Relaxed structures: C2/m Ni3Sn4(001) on F-43m AlSb(100)

3 cells of Ni3Sn4(001) on 4 of AlSb(100), with [130] along [01-1]; the film is strained by +1.7% and +1.6% in the plane and −1.2% along its normal. The learned potential PET-MAD placed the film on the substrate, for up to three pairs of terminations. DFT then relaxed up to 6 Å on each side of the interface, with the rest of the substrate held and the rest of the film rigid, and the same atoms of each slab alone.

The interface (32 Al, 27 Ni, 32 Sb and 36 Sn atoms), relaxed in r2SCAN+rVV10:
127
Lattice="0 8.7189 0 -8.7189 0 0 0 0 50.4" pbc="T T F"
Sb -6.259 0.012 6.624
Sb -2.444 0.012 6.618
Sb -6.804 4.372 6.618
Sb -1.899 4.371 6.624
Al -8.712 0.039 7.357
Al -4.352 4.399 7.357
Al -6.523 2.194 8.204
Al -2.176 2.189 8.205
Al -6.535 6.549 8.205
Al -2.163 6.553 8.204
Sb -8.709 2.143 9.796
Sb -4.35 2.217 9.802
Sb -4.349 6.503 9.796
Sb -8.709 6.577 9.802
Al -4.359 0 11.334
Al 0 0 11.334
Al -4.359 4.359 11.334
Al 0 4.359 11.334
Sb -6.539 0 12.876
Sb -2.18 0 12.876
Sb -6.539 4.359 12.876
Sb -2.18 4.359 12.876
Al -6.539 2.18 14.417
Al -2.18 2.18 14.417
Al -6.539 6.539 14.417
Al -2.18 6.539 14.417
Sb -4.359 2.18 15.958
Sb 0 2.18 15.958
Sb -4.359 6.539 15.958
Sb 0 6.539 15.958
Al -4.359 0 17.5
Al 0 0 17.5
Al -4.359 4.359 17.5
Al 0 4.359 17.5
Sb -6.539 0 19.041
Sb -2.18 0 19.041
Sb -6.539 4.359 19.041
Sb -2.18 4.359 19.041
Al -6.539 2.18 20.582
Al -2.18 2.18 20.582
Al -6.539 6.539 20.582
Al -2.18 6.539 20.582
Sb -4.359 2.18 22.123
Sb 0 2.18 22.123
Sb -4.359 6.539 22.123
Sb 0 6.539 22.123
Al -4.359 0 23.665
Al 0 0 23.665
Al -4.359 4.359 23.665
Al 0 4.359 23.665
Sb -6.526 0.008 25.17
Sb -2.157 4.3 25.227
Sb -6.543 4.358 25.16
Sb -2.208 8.698 25.258
Al -6.529 2.189 26.687
Al -6.484 6.538 26.664
Al -2.115 6.465 26.78
Al -2.225 2.16 26.874
Sb -4.36 6.478 28.238
Sb -8.624 1.976 28.276
Sb -8.602 6.641 28.261
Sb -4.513 2.513 28.396
Al -3.597 0.112 29.159
Al -0.544 4.329 29.471
Sn -8.506 0.107 30.702
Sn -5.508 5.769 30.846
Ni -8.182 6.151 30.765
Sn -2.496 3.087 30.9
Ni -5.077 3.197 30.914
Ni -2.312 0.426 31.058
Sn -7.63 3.431 31.499
Sn -2.058 6.567 31.462
Sn -4.941 0.67 31.554
Ni -6.641 7.686 32.286
Ni -3.664 4.857 32.449
Ni -0.728 1.871 32.481
Sn -8.287 5.985 33.328
Sn -5.297 3.135 33.441
Sn -2.429 0.216 33.512
Sn -7.667 0.754 33.945
Sn -1.862 3.694 33.942
Sn -4.813 6.623 33.93
Ni -5.056 0.516 34.142
Ni -7.93 3.436 34.111
Ni -2.132 6.323 34.122
Ni -6.203 2.264 35.736
Ni -0.39 5.171 35.736
Ni -3.296 8.077 35.736
Sn -3.524 2.039 35.844
Sn -6.431 4.945 35.844
Sn -0.618 7.851 35.844
Sn -0.053 2.609 36.468
Sn -2.959 5.515 36.468
Sn -5.865 8.422 36.468
Ni -1.73 0.945 37.402
Ni -4.636 3.851 37.402
Ni -7.543 6.757 37.402
Sn -6.315 2.192 38.339
Sn -0.502 5.099 38.339
Sn -3.408 8.005 38.339
Sn -2.84 2.764 38.956
Sn -5.747 5.67 38.956
Sn -8.653 8.576 38.956
Ni -0.165 2.538 39.07
Ni -3.071 5.444 39.07
Ni -5.978 8.351 39.07
Ni -7.145 1.364 40.687
Ni -1.332 4.27 40.687
Ni -4.238 7.176 40.687
Sn -4.502 1.098 40.853
Sn -7.409 4.004 40.853
Sn -1.596 6.911 40.853
Sn -1.002 1.693 41.358
Sn -3.908 4.6 41.358
Sn -6.814 7.506 41.358
Ni -5.615 2.891 42.393
Ni -8.521 5.797 42.393
Ni -2.708 8.703 42.393
Sn -7.274 1.233 43.417
Sn -1.462 4.139 43.417
Sn -4.368 7.046 43.417
Ni -1.148 1.546 43.789
Sn -3.704 1.897 43.848
Ni -4.054 4.452 43.789
Sn -6.61 4.803 43.848
Ni -6.96 7.358 43.789
Sn -0.798 7.709 43.848

The strained slab of C2/m Ni3Sn4(001) alone (27 Ni and 36 Sn atoms), relaxed in r2SCAN+rVV10:
63
Lattice="0 8.7189 0 -8.7189 0 0 0 0 25.92" pbc="T T F"
Sn -2.617 2.887 6.492
Sn -5.524 5.793 6.492
Sn -8.43 8.7 6.492
Ni -2.274 0.323 6.575
Ni -5.181 3.229 6.575
Ni -8.087 6.136 6.575
Sn -4.861 0.642 6.96
Sn -7.767 3.549 6.96
Sn -1.955 6.455 6.96
Ni -0.721 1.877 7.972
Ni -3.628 4.783 7.972
Ni -6.534 7.69 7.972
Sn -2.424 0.172 8.999
Sn -5.331 3.079 8.999
Sn -8.237 5.985 8.999
Sn -7.667 0.744 9.498
Sn -1.854 3.65 9.498
Sn -4.761 6.556 9.498
Ni -5.021 0.482 9.659
Ni -7.927 3.388 9.659
Ni -2.114 6.295 9.659
Ni -6.174 2.23 11.293
Ni -0.361 5.137 11.293
Ni -3.267 8.043 11.293
Sn -3.495 2.005 11.401
Sn -6.402 4.911 11.401
Sn -0.589 7.817 11.401
Sn -0.024 2.575 12.025
Sn -2.93 5.481 12.025
Sn -5.836 8.388 12.025
Ni -1.701 0.911 12.96
Ni -4.607 3.817 12.96
Ni -7.514 6.723 12.96
Sn -6.286 2.158 13.896
Sn -0.473 5.065 13.896
Sn -3.379 7.971 13.896
Sn -2.811 2.73 14.514
Sn -5.718 5.636 14.514
Sn -8.624 8.543 14.514
Ni -0.136 2.504 14.627
Ni -3.042 5.41 14.627
Ni -5.949 8.317 14.627
Ni -7.115 1.33 16.244
Ni -1.303 4.236 16.244
Ni -4.209 7.142 16.244
Sn -4.473 1.064 16.41
Sn -7.379 3.97 16.41
Sn -1.567 6.877 16.41
Sn -0.972 1.66 16.915
Sn -3.879 4.566 16.915
Sn -6.785 7.472 16.915
Ni -5.586 2.857 17.951
Ni -8.492 5.763 17.951
Ni -2.679 8.669 17.951
Sn -7.245 1.199 18.974
Sn -1.433 4.106 18.974
Sn -4.339 7.012 18.974
Ni -1.119 1.512 19.346
Ni -4.025 4.418 19.346
Ni -6.931 7.324 19.346
Sn -3.675 1.863 19.405
Sn -6.581 4.769 19.405
Sn -0.768 7.675 19.405

The interface (32 Al, 27 Ni, 32 Sb and 36 Sn atoms), relaxed in r2SCAN+rVV10:
127
Lattice="0 8.7189 0 -8.7189 0 0 0 0 53.76" pbc="T T F"
Sb -2.275 0.003 7.457
Sb -6.635 4.363 7.457
Al -2.163 1.557 9.465
Al -6.527 2.814 9.471
Al -6.522 5.917 9.465
Al -2.167 7.173 9.471
Sb -8.706 2.181 10.866
Sb -4.342 2.196 10.86
Sb -4.346 6.54 10.866
Sb -8.702 6.556 10.86
Al -8.699 0.006 12.423
Al -4.381 0.01 12.411
Al -4.339 4.366 12.423
Al -0.022 4.369 12.411
Sb -6.539 0 13.951
Sb -2.18 0 13.951
Sb -6.539 4.359 13.951
Sb -2.18 4.359 13.951
Al -6.539 2.18 15.492
Al -2.18 2.18 15.492
Al -6.539 6.539 15.492
Al -2.18 6.539 15.492
Sb -4.359 2.18 17.034
Sb 0 2.18 17.034
Sb -4.359 6.539 17.034
Sb 0 6.539 17.034
Al -4.359 0 18.575
Al 0 0 18.575
Al -4.359 4.359 18.575
Al 0 4.359 18.575
Sb -6.539 0 20.116
Sb -2.18 0 20.116
Sb -6.539 4.359 20.116
Sb -2.18 4.359 20.116
Al -6.539 2.18 21.657
Al -2.18 2.18 21.657
Al -6.539 6.539 21.657
Al -2.18 6.539 21.657
Sb -4.359 2.18 23.199
Sb 0 2.18 23.199
Sb -4.359 6.539 23.199
Sb 0 6.539 23.199
Al -4.359 0 24.74
Al 0 0 24.74
Al -4.359 4.359 24.74
Al 0 4.359 24.74
Sb -6.539 0 26.281
Sb -2.18 0 26.281
Sb -6.539 4.359 26.281
Sb -2.18 4.359 26.281
Al -2.245 2.215 27.838
Al -2.177 6.514 27.8
Al -6.492 6.563 27.791
Al -6.546 2.145 27.859
Sb -8.685 6.523 29.27
Sb -4.334 6.551 29.346
Sb -0.061 2.265 29.399
Sb -4.387 2.056 29.468
Al -0.212 8.672 30.806
Al -4.701 4.39 30.853
Al -8.415 4.495 30.988
Al -4.037 8.44 31.252
Sb -6.545 0.65 31.681
Sb -2.216 3.845 31.867
Sn -6.379 4.647 33.132
Ni -0.292 4.861 33.3
Sn -0.673 7.59 33.298
Sn -3.441 1.785 33.488
Ni -3.221 7.994 33.473
Ni -6.071 2.095 33.566
Sn -8.634 2.305 34.028
Sn -3.069 5.482 34.025
Sn -5.738 7.926 34.026
Ni -7.554 6.397 34.833
Ni -1.605 0.702 34.993
Ni -4.628 3.62 34.98
Sn -0.517 4.783 35.886
Sn -6.255 1.882 36.012
Sn -3.294 7.796 36.025
Sn -8.563 8.24 36.428
Sn -2.793 2.495 36.472
Sn -5.755 5.373 36.468
Ni -3.074 5.129 36.619
Ni -5.951 7.992 36.644
Ni -0.147 2.211 36.663
Ni -7.118 1.037 38.263
Ni -1.306 3.943 38.263
Ni -4.212 6.849 38.263
Sn -4.44 0.811 38.371
Sn -7.346 3.717 38.371
Sn -1.534 6.624 38.371
Sn -0.968 1.381 38.996
Sn -3.874 4.288 38.996
Sn -6.781 7.194 38.996
Ni -5.552 2.623 39.93
Ni -8.458 5.53 39.93
Ni -2.646 8.436 39.93
Sn -7.23 0.965 40.866
Sn -1.418 3.871 40.866
Sn -4.324 6.777 40.866
Sn -3.756 1.536 41.484
Sn -6.662 4.443 41.484
Sn -0.849 7.349 41.484
Ni -1.081 1.31 41.598
Ni -3.987 4.217 41.598
Ni -6.893 7.123 41.598
Ni -8.06 0.136 43.214
Ni -2.248 3.042 43.214
Ni -5.154 5.949 43.214
Sn -8.324 2.777 43.38
Sn -2.511 5.683 43.38
Sn -5.418 8.589 43.38
Sn -1.917 0.466 43.886
Sn -4.823 3.372 43.886
Sn -7.73 6.279 43.886
Ni -6.53 1.663 44.921
Ni -0.718 4.569 44.921
Ni -3.624 7.476 44.921
Sn -8.19 0.005 45.944
Sn -2.377 2.912 45.944
Sn -5.284 5.818 45.944
Ni -2.063 0.318 46.316
Ni -4.97 3.224 46.316
Ni -7.876 6.131 46.316
Sn -4.619 0.669 46.375
Sn -7.526 3.575 46.375
Sn -1.713 6.481 46.375
